Relaxed structures from a DFT study of the reaction C4H7O* + H2 → butanal + H* at a full inhibitor layer of butanal (bound by butanal → C4H7O* + ½ H2; 5.9 per nm²) on bare Mo(110)

They can include metastable forms and reference structures, such as a clean host or a free molecule. Learned potentials proposed many of the starting structures, and made any amorphous part.

A slab (C36H63Mo88O9), relaxed in r2SCAN+rVV10 with the first 44 atoms held:
196
Lattice="12.9631 0 0 -6.1003 11.8623 0 0 0 30" pbc="T T F"
Mo 6.482 0 6
Mo 9.15 0.539 6
Mo 11.819 1.078 6
Mo 1.525 1.618 6
Mo 4.194 2.157 6
Mo 6.863 2.696 6
Mo 9.532 3.235 6
Mo -0.762 3.774 6
Mo 1.906 4.314 6
Mo 4.575 4.853 6
Mo 7.244 5.392 6
Mo -3.05 5.931 6
Mo -0.381 6.47 6
Mo 2.288 7.01 6
Mo 4.957 7.549 6
Mo 7.625 8.088 6
Mo -2.669 8.627 6
Mo 0 9.166 6
Mo 2.669 9.706 6
Mo 5.338 10.245 6
Mo -4.957 10.784 6
Mo -2.288 11.323 6
Mo 0 0 8.223
Mo 2.669 0.539 8.223
Mo 5.338 1.078 8.223
Mo 8.007 1.618 8.223
Mo 10.676 2.157 8.223
Mo 0.381 2.696 8.223
Mo 3.05 3.235 8.223
Mo 5.719 3.774 8.223
Mo 8.388 4.314 8.223
Mo -1.906 4.853 8.223
Mo 0.763 5.392 8.223
Mo 3.431 5.931 8.223
Mo 6.1 6.47 8.223
Mo 8.769 7.01 8.223
Mo -1.525 7.549 8.223
Mo 1.144 8.088 8.223
Mo 3.813 8.627 8.223
Mo 6.482 9.166 8.223
Mo -3.813 9.706 8.223
Mo -1.144 10.245 8.223
Mo 1.525 10.784 8.223
Mo 4.194 11.323 8.223
Mo 1.516 1.591 10.419
Mo 4.18 2.162 10.431
Mo 9.547 3.236 10.381
Mo 2.286 7.027 10.429
Mo 7.632 8.091 10.444
Mo 0.001 9.186 10.416
Mo 5.319 10.239 10.437
Mo -4.96 10.765 10.404
Mo -2.295 11.327 10.45
Mo 9.129 0.523 10.494
Mo 11.816 1.066 10.452
Mo 6.861 2.686 10.505
Mo -0.751 3.772 10.472
Mo 1.898 4.299 10.451
Mo 4.598 4.852 10.494
Mo 7.253 5.399 10.487
Mo 9.913 5.919 10.472
Mo -0.377 6.46 10.501
Mo 4.965 7.546 10.48
Mo -2.664 8.611 10.478
Mo 2.672 9.723 10.463
Mo 0.371 11.861 10.471
Mo 2.67 0.523 12.546
Mo 10.639 2.193 12.524
Mo -0.046 0.089 12.571
Mo 7.959 1.744 12.61
Mo 2.969 3.136 12.557
Mo 8.463 4.275 12.641
Mo 3.411 5.888 12.573
Mo -1.447 7.608 12.597
Mo 1.163 8.013 12.643
Mo 3.809 8.584 12.648
Mo 6.506 9.143 12.594
Mo -3.81 9.699 12.626
Mo -1.171 10.18 12.635
Mo 5.251 1.052 12.729
Mo 0.403 2.684 12.713
Mo 5.578 3.805 12.706
Mo -1.97 4.765 12.715
Mo 0.816 5.412 12.68
Mo 6.299 6.551 12.714
Mo 8.753 7.012 12.717
Mo 1.537 10.714 12.677
Mo 4.237 11.366 12.755
O 7.086 0.472 14.024
O 3.862 4.294 14.057
O -2.37 6.435 14.139
O -0.207 4.324 14.237
O 3.827 7.176 14.212
O 10.5 0.969 14.289
O 6.231 5.14 14.274
O -4.031 8.534 14.32
O 2.995 10.603 14.312
C 11.692 0.296 14.519
C 2.608 7.789 14.508
H -0.46 10.468 14.537
C -0.084 1.167 14.551
C 7.554 4.827 14.593
C 1.427 6.942 14.624
C 7.74 9.158 14.603
C 5.914 0.686 14.748
C 7.793 3.39 14.689
H 1.754 5.892 14.746
C -1.082 11.431 14.654
H -0.487 2.167 14.771
H 6.817 2.894 14.757
C 6.561 8.336 14.765
H 6.848 7.29 14.938
H 1.663 0.056 15.103
H 7.977 5.5 15.34
H 2.715 8.571 15.255
H -5.113 10.022 15.257
H 5.523 11.395 15.291
C 3.923 4.28 15.427
H 4.638 9.165 15.376
C 1.024 0.834 15.533
H 3.786 2.237 15.534
C 0.21 4.195 15.534
C -2.669 6.364 15.472
H -2.844 10.53 15.5
H 6.023 1.319 15.626
H 1.654 1.726 15.606
H 9.745 3.257 15.578
H 0.131 8.366 15.558
C 2.981 10.919 15.624
H 8.817 1.8 15.692
H 1.292 4.251 15.654
C 8.734 2.886 15.767
H 9.97 5.378 15.786
H -0.366 6.711 15.755
C 0.505 7.356 15.754
C 5.562 8.806 15.821
C -2.091 11.274 15.774
H 3.48 0.353 15.913
H 4.033 5.267 15.856
H -2.239 8.339 15.932
H 3.913 11.316 16.002
C 3.872 3.147 16.12
H 1.02 10.36 16.083
C -2.584 7.387 16.319
H 5.992 9.672 16.339
H 4.769 6.885 16.381
H -1.639 3.829 16.456
C 1.96 10.741 16.464
C -0.567 3.939 16.585
C 0.575 0.41 16.931
C 5.225 7.747 16.862
H 7.064 11.247 16.952
C 1.168 7.306 17.129
H -0.974 9.905 17.064
C -1.451 10.888 17.11
C 8.263 3.261 17.173
H 2.037 7.965 17.186
H -0.231 1.055 17.288
H 8.226 4.344 17.319
H 7.254 2.876 17.355
H 1.499 6.29 17.362
H 6.113 7.4 17.396
H 7.979 8.138 17.379
H -0.691 11.613 17.402
H 1.402 0.466 17.644
C 3.956 3.027 17.605
H 4.52 8.137 17.601
C -3.006 7.339 17.746
H -3.799 9.361 17.796
H 9.893 0.495 17.94
H 4.746 2.303 17.851
H 8.923 2.839 17.936
H 0.467 7.616 17.909
H -2.204 10.857 17.901
C 2.039 11.068 17.925
H 3.032 2.564 17.98
C -0.028 3.823 17.977
H 1.045 4.041 17.97
H 5.157 4.783 18.013
H 9.631 6.328 18.008
C -4.128 8.344 18.019
H 7.441 0.023 18.153
H 3.424 5.061 18.161
H -0.127 2.794 18.339
C 4.218 4.332 18.342
H 4.149 10.658 18.259
H -2.156 7.572 18.401
C 3.422 11.455 18.435
H 1.665 10.212 18.501
H -0.659 5.786 18.657
H -1.817 4.502 18.997
C -0.751 4.743 18.959
H 8.511 8.312 19.062
H 4.279 4.166 19.418
H 3.391 11.654 19.507
H -0.347 4.638 19.968

A slab (C32H57Mo88O8), relaxed in r2SCAN+rVV10 with the first 44 atoms held:
185
Lattice="12.9631 0 0 -6.1003 11.8623 0 0 0 30" pbc="T T F"
Mo 6.482 0 6
Mo 9.15 0.539 6
Mo 11.819 1.078 6
Mo 1.525 1.618 6
Mo 4.194 2.157 6
Mo 6.863 2.696 6
Mo 9.532 3.235 6
Mo -0.762 3.774 6
Mo 1.906 4.314 6
Mo 4.575 4.853 6
Mo 7.244 5.392 6
Mo -3.05 5.931 6
Mo -0.381 6.47 6
Mo 2.288 7.01 6
Mo 4.957 7.549 6
Mo 7.625 8.088 6
Mo -2.669 8.627 6
Mo 0 9.166 6
Mo 2.669 9.706 6
Mo 5.338 10.245 6
Mo -4.957 10.784 6
Mo -2.288 11.323 6
Mo 0 0 8.223
Mo 2.669 0.539 8.223
Mo 5.338 1.078 8.223
Mo 8.007 1.618 8.223
Mo 10.676 2.157 8.223
Mo 0.381 2.696 8.223
Mo 3.05 3.235 8.223
Mo 5.719 3.774 8.223
Mo 8.388 4.314 8.223
Mo -1.906 4.853 8.223
Mo 0.763 5.392 8.223
Mo 3.431 5.931 8.223
Mo 6.1 6.47 8.223
Mo 8.769 7.01 8.223
Mo -1.525 7.549 8.223
Mo 1.144 8.088 8.223
Mo 3.813 8.627 8.223
Mo 6.482 9.166 8.223
Mo -3.813 9.706 8.223
Mo -1.144 10.245 8.223
Mo 1.525 10.784 8.223
Mo 4.194 11.323 8.223
Mo 1.525 1.597 10.432
Mo 4.178 2.173 10.446
Mo 9.526 3.26 10.41
Mo 2.291 7.019 10.443
Mo 0.004 9.181 10.424
Mo 5.311 10.24 10.437
Mo -4.96 10.771 10.406
Mo -2.292 11.324 10.449
Mo 9.133 0.518 10.474
Mo 11.814 1.072 10.46
Mo 6.853 2.685 10.456
Mo -0.753 3.765 10.486
Mo 1.904 4.306 10.469
Mo 4.6 4.854 10.478
Mo 7.251 5.397 10.464
Mo -3.045 5.926 10.455
Mo -0.378 6.45 10.496
Mo 4.951 7.54 10.481
Mo 7.611 8.086 10.452
Mo -2.66 8.617 10.477
Mo 2.673 9.713 10.469
Mo 0.367 11.855 10.463
Mo 7.991 1.645 12.548
Mo 12.914 0.08 12.575
Mo 2.689 0.522 12.55
Mo 10.56 2.155 12.588
Mo 2.999 3.162 12.59
Mo 5.738 3.81 12.646
Mo 8.299 4.251 12.59
Mo 3.448 5.866 12.601
Mo -1.463 7.6 12.59
Mo 1.146 7.976 12.645
Mo 6.497 9.163 12.586
Mo -3.798 9.703 12.612
Mo -1.151 10.192 12.649
Mo 5.254 1.028 12.695
Mo 0.441 2.679 12.7
Mo -1.954 4.774 12.703
Mo 0.805 5.404 12.706
Mo 6.266 6.566 12.696
Mo 8.775 6.954 12.682
Mo 3.775 8.586 12.706
Mo 1.543 10.699 12.674
Mo 4.254 11.369 12.76
H 9.883 3.696 13.758
O 4.081 4.293 14.045
O 7.234 0.469 14.071
O -2.494 6.409 14.115
O -0.348 4.33 14.172
O 3.754 7.128 14.268
O -4.033 8.496 14.268
O 3.079 10.464 14.275
O 10.509 0.918 14.358
C 11.721 0.272 14.54
C 2.521 7.724 14.544
H -0.371 10.511 14.523
C -0.051 1.142 14.562
C 1.333 6.887 14.633
C 7.72 9.058 14.579
C -0.985 11.478 14.645
C 6.029 0.723 14.717
C 6.553 8.205 14.676
H -0.421 2.145 14.809
H 1.627 5.825 14.786
H 6.88 7.127 14.752
H -4.462 11.798 15.105
H 2.611 8.504 15.295
H 7.799 9.884 15.287
H 5.59 11.346 15.29
C 4.003 4.28 15.417
C -2.986 6.261 15.39
C 1.064 0.769 15.523
H 6.106 1.418 15.548
H 1.753 1.62 15.55
H 4.039 2.235 15.506
C -0.552 4.184 15.52
H 9.381 5.356 15.507
H -0.011 8.342 15.458
H 4.608 8.791 15.499
H -2.74 10.55 15.465
C 3.083 10.745 15.602
H -0.519 6.688 15.669
C 0.351 7.336 15.702
C -2.011 11.317 15.748
H -1.606 4.147 15.773
H 3.942 5.273 15.846
C 5.616 8.566 15.829
H 3.531 0.383 15.86
H 1.064 10.406 16.018
H 4.05 11.014 15.998
C 3.983 3.141 16.101
H 1.445 4.053 16.126
H -2.239 8.038 16.181
H 5.99 9.486 16.295
C 0.403 4.043 16.437
H 5.242 6.534 16.431
C -2.806 7.133 16.38
C 2.035 10.667 16.421
C 0.625 0.416 16.945
C 5.554 7.471 16.887
H 6.969 11.318 16.989
C 0.941 7.327 17.111
H -0.918 9.972 17.078
C -1.395 10.956 17.1
H 1.718 8.085 17.227
H -0.057 1.172 17.339
H 1.389 6.357 17.331
H 6.529 7.301 17.347
H -0.638 11.685 17.393
H 8.21 8.669 17.494
H 1.487 0.347 17.615
C 3.881 3.002 17.583
H 11.193 2.79 17.739
H 8.831 6.172 17.742
C -3.398 6.984 17.743
H 4.84 7.72 17.677
H 2.976 2.422 17.815
H 10.096 0.202 17.95
H 4.709 2.373 17.934
C 0.116 3.859 17.897
H 0.167 7.519 17.861
H -2.162 10.938 17.877
C 2.12 10.967 17.887
H -1.948 4.528 17.965
H 3.041 4.952 18.046
H 1.505 11.851 18.105
H 4.794 4.868 18.203
C -4.034 8.29 18.223
H 0.702 3.008 18.263
C -1.351 3.66 18.251
H 4.166 10.334 18.252
C 3.869 4.31 18.359
H -3.267 9.056 18.354
H 1.644 10.151 18.446
C 3.525 11.202 18.426
H 0.506 4.722 18.452
H -2.622 6.698 18.466
H 8.417 8.159 19.178
H -1.47 3.511 19.325
H 3.76 4.126 19.429
H 3.497 11.39 19.501

A slab (C36H63Mo88O9), relaxed in r2SCAN+rVV10 with the first 44 atoms held:
196
Lattice="12.9631 0 0 -6.1003 11.8623 0 0 0 30" pbc="T T F"
Mo 6.482 0 6
Mo 9.15 0.539 6
Mo 11.819 1.078 6
Mo 1.525 1.618 6
Mo 4.194 2.157 6
Mo 6.863 2.696 6
Mo 9.532 3.235 6
Mo -0.762 3.774 6
Mo 1.906 4.314 6
Mo 4.575 4.853 6
Mo 7.244 5.392 6
Mo -3.05 5.931 6
Mo -0.381 6.47 6
Mo 2.288 7.01 6
Mo 4.957 7.549 6
Mo 7.625 8.088 6
Mo -2.669 8.627 6
Mo 0 9.166 6
Mo 2.669 9.706 6
Mo 5.338 10.245 6
Mo -4.957 10.784 6
Mo -2.288 11.323 6
Mo 0 0 8.223
Mo 2.669 0.539 8.223
Mo 5.338 1.078 8.223
Mo 8.007 1.618 8.223
Mo 10.676 2.157 8.223
Mo 0.381 2.696 8.223
Mo 3.05 3.235 8.223
Mo 5.719 3.774 8.223
Mo 8.388 4.314 8.223
Mo -1.906 4.853 8.223
Mo 0.763 5.392 8.223
Mo 3.431 5.931 8.223
Mo 6.1 6.47 8.223
Mo 8.769 7.01 8.223
Mo -1.525 7.549 8.223
Mo 1.144 8.088 8.223
Mo 3.813 8.627 8.223
Mo 6.482 9.166 8.223
Mo -3.813 9.706 8.223
Mo -1.144 10.245 8.223
Mo 1.525 10.784 8.223
Mo 4.194 11.323 8.223
Mo 11.812 1.068 10.447
Mo 1.516 1.589 10.413
Mo 4.181 2.16 10.43
Mo 9.542 3.237 10.385
Mo 1.899 4.299 10.447
Mo 2.289 7.03 10.427
Mo 7.631 8.092 10.443
Mo 0.004 9.187 10.413
Mo 5.317 10.239 10.439
Mo -4.96 10.765 10.399
Mo -2.294 11.325 10.45
Mo 6.473 -0.001 10.473
Mo 9.129 0.523 10.493
Mo 6.86 2.688 10.513
Mo -0.754 3.77 10.474
Mo 4.598 4.854 10.495
Mo 7.252 5.395 10.495
Mo 9.906 5.917 10.474
Mo -0.377 6.458 10.501
Mo 4.967 7.546 10.485
Mo -2.661 8.61 10.473
Mo 2.676 9.723 10.463
Mo 2.67 0.519 12.543
Mo 10.63 2.182 12.536
Mo 2.967 3.134 12.547
Mo 12.917 0.082 12.553
Mo 7.961 1.737 12.615
Mo 3.41 5.896 12.573
Mo -1.443 7.61 12.592
Mo 1.161 8.014 12.643
Mo 6.514 9.142 12.601
Mo -3.81 9.697 12.625
Mo -1.168 10.175 12.628
Mo 5.241 1.038 12.727
Mo 0.405 2.682 12.695
Mo 5.558 3.81 12.718
Mo 8.457 4.271 12.677
Mo -1.974 4.754 12.712
Mo 0.829 5.424 12.675
Mo 6.304 6.557 12.724
Mo 8.755 7.012 12.705
Mo 3.803 8.589 12.656
Mo 1.543 10.716 12.673
Mo 4.243 11.38 12.762
O 7.089 0.464 14.022
O 3.824 4.297 14.061
O -2.365 6.434 14.134
O -0.234 4.344 14.179
O 3.815 7.174 14.222
O 10.544 0.979 14.326
O 6.168 5.168 14.283
O -3.992 8.536 14.321
O 3.017 10.595 14.31
C 11.735 0.302 14.534
C -0.021 1.138 14.526
C 2.595 7.787 14.517
H -0.436 10.446 14.53
C 7.476 4.807 14.61
C 1.409 6.943 14.625
C 7.773 9.155 14.598
C -1.069 11.4 14.65
C 5.911 0.667 14.741
H -0.371 2.16 14.725
H 6.669 2.894 14.66
C 7.667 3.362 14.684
C 6.601 8.316 14.749
H 1.725 5.888 14.755
H 6.924 7.278 14.912
H -4.412 11.824 15.038
H 2.703 8.566 15.266
H -5.092 10.005 15.273
H 5.575 11.387 15.294
H 1.799 1.655 15.447
C 3.805 4.275 15.433
H 7.906 5.441 15.387
C -2.71 6.301 15.449
H 4.666 9.073 15.422
C 1.121 0.796 15.464
H 3.887 2.229 15.516
C -0.121 4.259 15.546
H 0.08 8.369 15.519
H -2.815 10.481 15.514
H 6.018 1.288 15.626
C 3.014 10.904 15.624
H 8.74 1.796 15.726
H 11.065 3.265 15.693
H 9.901 5.305 15.689
H -0.393 6.714 15.747
C 0.471 7.37 15.739
C 5.611 8.734 15.837
C -2.07 11.236 15.777
H 3.493 0.311 15.91
C 8.46 2.842 15.867
H 9.392 3.398 15.933
H 3.782 5.264 15.874
H 0.807 4.651 15.954
H 3.959 11.265 16.003
C 3.834 3.134 16.115
H -2.268 8.233 16.1
H 1.034 10.408 16.076
C -1.075 3.677 16.267
H 5.011 6.723 16.312
C -2.634 7.25 16.378
H 6.025 9.598 16.374
C 1.985 10.758 16.461
C 5.342 7.616 16.839
C 0.752 0.475 16.91
H 6.968 11.461 16.99
C 1.128 7.366 17.119
H -0.935 9.891 17.078
C -1.422 10.87 17.113
H 6.772 2.445 17.188
C 7.704 3.015 17.185
H 1.897 8.136 17.203
H 1.608 6.404 17.318
H 0.23 1.315 17.371
H 7.44 4.063 17.357
H 6.243 7.355 17.399
H -0.669 11.605 17.398
H 1.65 0.27 17.5
C 3.826 2.992 17.601
H 4.569 7.903 17.557
H 8.111 8.271 17.558
C -1.17 3.558 17.749
C -3.078 7.045 17.788
H 9.92 0.511 17.912
H 4.652 2.33 17.893
H 2.921 2.446 17.901
H 9.387 6.073 17.878
H 0.388 7.542 17.906
H -2.174 10.84 17.905
C 2.067 11.087 17.921
H 11.558 2.517 18.005
H 8.306 2.671 18.031
H 7.469 0.043 18.146
H -2.053 4.125 18.078
H 4.845 4.831 18.122
H 0.95 3.502 18.198
H 3.088 4.959 18.157
C -4.014 8.164 18.248
H -3.486 9.119 18.269
H 4.177 10.679 18.258
C 3.928 4.296 18.377
H 0.216 5.095 18.382
C 3.451 11.479 18.424
C 0.049 4.027 18.526
H -2.211 7.011 18.464
H 1.695 10.234 18.503
H 8.555 7.974 19.248
H 3.929 4.109 19.452
H 3.424 11.695 19.493
H -0.076 3.847 19.594

A slab (C32H57Mo88O8), relaxed in r2SCAN+rVV10 with the first 44 atoms held:
185
Lattice="12.9631 0 0 -6.1003 11.8623 0 0 0 30" pbc="T T F"
Mo 6.482 0 6
Mo 9.15 0.539 6
Mo 11.819 1.078 6
Mo 1.525 1.618 6
Mo 4.194 2.157 6
Mo 6.863 2.696 6
Mo 9.532 3.235 6
Mo -0.762 3.774 6
Mo 1.906 4.314 6
Mo 4.575 4.853 6
Mo 7.244 5.392 6
Mo -3.05 5.931 6
Mo -0.381 6.47 6
Mo 2.288 7.01 6
Mo 4.956 7.549 6
Mo 7.625 8.088 6
Mo -2.669 8.627 6
Mo 0 9.166 6
Mo 2.669 9.706 6
Mo 5.338 10.245 6
Mo -4.956 10.784 6
Mo -2.288 11.323 6
Mo 0 0 8.223
Mo 2.669 0.539 8.223
Mo 5.338 1.078 8.223
Mo 8.007 1.618 8.223
Mo 10.676 2.157 8.223
Mo 0.381 2.696 8.223
Mo 3.05 3.235 8.223
Mo 5.719 3.774 8.223
Mo 8.388 4.314 8.223
Mo -1.906 4.853 8.223
Mo 0.763 5.392 8.223
Mo 3.431 5.931 8.223
Mo 6.1 6.47 8.223
Mo 8.769 7.01 8.223
Mo -1.525 7.549 8.223
Mo 1.144 8.088 8.223
Mo 3.813 8.627 8.223
Mo 6.482 9.166 8.223
Mo -3.813 9.706 8.223
Mo -1.144 10.245 8.223
Mo 1.525 10.784 8.223
Mo 4.194 11.323 8.223
Mo 1.525 1.597 10.43
Mo 4.18 2.174 10.446
Mo 9.525 3.26 10.412
Mo 2.29 7.018 10.444
Mo 0.004 9.183 10.424
Mo 5.311 10.239 10.436
Mo -4.96 10.771 10.403
Mo -2.293 11.323 10.449
Mo 9.133 0.518 10.474
Mo 11.813 1.073 10.457
Mo 6.852 2.685 10.457
Mo -0.755 3.765 10.486
Mo 1.904 4.307 10.47
Mo 4.6 4.854 10.476
Mo 7.25 5.397 10.464
Mo -3.045 5.925 10.459
Mo -0.379 6.45 10.496
Mo 4.951 7.542 10.479
Mo 7.612 8.086 10.452
Mo -2.66 8.617 10.477
Mo 2.673 9.714 10.468
Mo 0.366 11.856 10.465
Mo 2.691 0.523 12.549
Mo 12.917 0.078 12.567
Mo 7.991 1.64 12.552
Mo 10.564 2.151 12.586
Mo 2.998 3.167 12.59
Mo 8.295 4.25 12.586
Mo 3.462 5.869 12.596
Mo -1.463 7.602 12.588
Mo 1.147 7.973 12.646
Mo 6.5 9.159 12.586
Mo -3.799 9.704 12.612
Mo -1.146 10.193 12.649
Mo 5.253 1.03 12.692
Mo 0.433 2.685 12.696
Mo 5.732 3.813 12.652
Mo -1.943 4.767 12.718
Mo 0.794 5.401 12.705
Mo 6.263 6.563 12.692
Mo 8.777 6.959 12.681
Mo 3.773 8.59 12.707
Mo 1.546 10.699 12.676
Mo 4.256 11.37 12.757
H 9.857 3.695 13.734
O 7.249 0.466 14.085
O 4.061 4.297 14.057
O -2.496 6.415 14.106
O -0.32 4.329 14.194
O 3.758 7.136 14.265
O -4.026 8.502 14.269
O 3.093 10.45 14.27
O 10.521 0.914 14.361
C 11.735 0.273 14.539
C -0.037 1.139 14.548
C 2.52 7.721 14.539
H -0.361 10.509 14.519
C 1.343 6.866 14.625
C 7.723 9.056 14.579
C -0.977 11.476 14.643
C 6.037 0.72 14.716
H 6.898 7.119 14.737
C 6.561 8.195 14.673
H -0.407 2.146 14.778
H 1.667 5.81 14.761
H -4.469 11.774 15.096
H 2.6 8.497 15.295
H 7.794 9.878 15.292
H 5.609 11.342 15.286
C 3.931 4.281 15.426
C -2.985 6.264 15.382
C 1.09 0.774 15.498
H 6.104 1.417 15.547
H 1.8 1.608 15.476
H 4.02 2.238 15.512
H 9.381 5.361 15.494
H -0.005 8.296 15.478
H 4.619 8.749 15.527
H -2.733 10.546 15.457
C -0.294 4.205 15.562
C 3.101 10.72 15.6
H 10.734 3.485 15.69
H -0.51 6.641 15.67
C 0.363 7.289 15.706
C -2.003 11.309 15.745
C 5.634 8.532 15.841
H 3.541 0.376 15.865
H 3.841 5.272 15.856
H 0.668 4.45 16.007
H 1.078 10.398 16.009
H 4.072 10.976 15.996
C 3.919 3.141 16.109
H -2.228 8.03 16.191
C -1.338 3.75 16.253
H 6.005 9.449 16.316
H 5.286 6.485 16.411
C -2.795 7.124 16.378
C 2.051 10.646 16.417
C 0.686 0.486 16.944
C 5.6 7.417 16.879
H 6.901 11.472 17.023
C 0.962 7.267 17.11
H -0.904 9.955 17.059
C -1.385 10.936 17.093
H 1.759 8.005 17.22
H 1.39 6.287 17.333
H 6.587 7.248 17.315
H 0.15 1.333 17.373
H -0.631 11.665 17.394
H 1.569 0.292 17.561
C 3.801 2.989 17.588
H 8.259 8.639 17.596
C -1.413 3.555 17.731
H 8.859 6.132 17.733
C -3.36 6.935 17.748
H 4.902 7.646 17.689
H 2.912 2.383 17.81
H 4.645 2.38 17.941
H 11.293 2.505 17.926
H 0.199 7.479 17.866
H -2.153 10.905 17.869
C 2.135 10.928 17.886
H 10.127 0.135 17.961
H 10.689 4.122 18.105
H 2.899 4.904 18.07
H 1.531 11.817 18.113
H 0.714 3.411 18.163
H 4.654 4.88 18.22
C -3.971 8.227 18.292
H 4.171 10.262 18.251
C 3.749 4.29 18.375
H 0.025 5.01 18.438
H -2.571 6.609 18.441
H -3.195 8.981 18.434
H 1.648 10.112 18.435
C 3.542 11.138 18.431
C -0.173 3.941 18.521
H 8.501 8.065 19.254
H 3.649 4.093 19.443
H 3.515 11.317 19.507
H -0.298 3.703 19.578
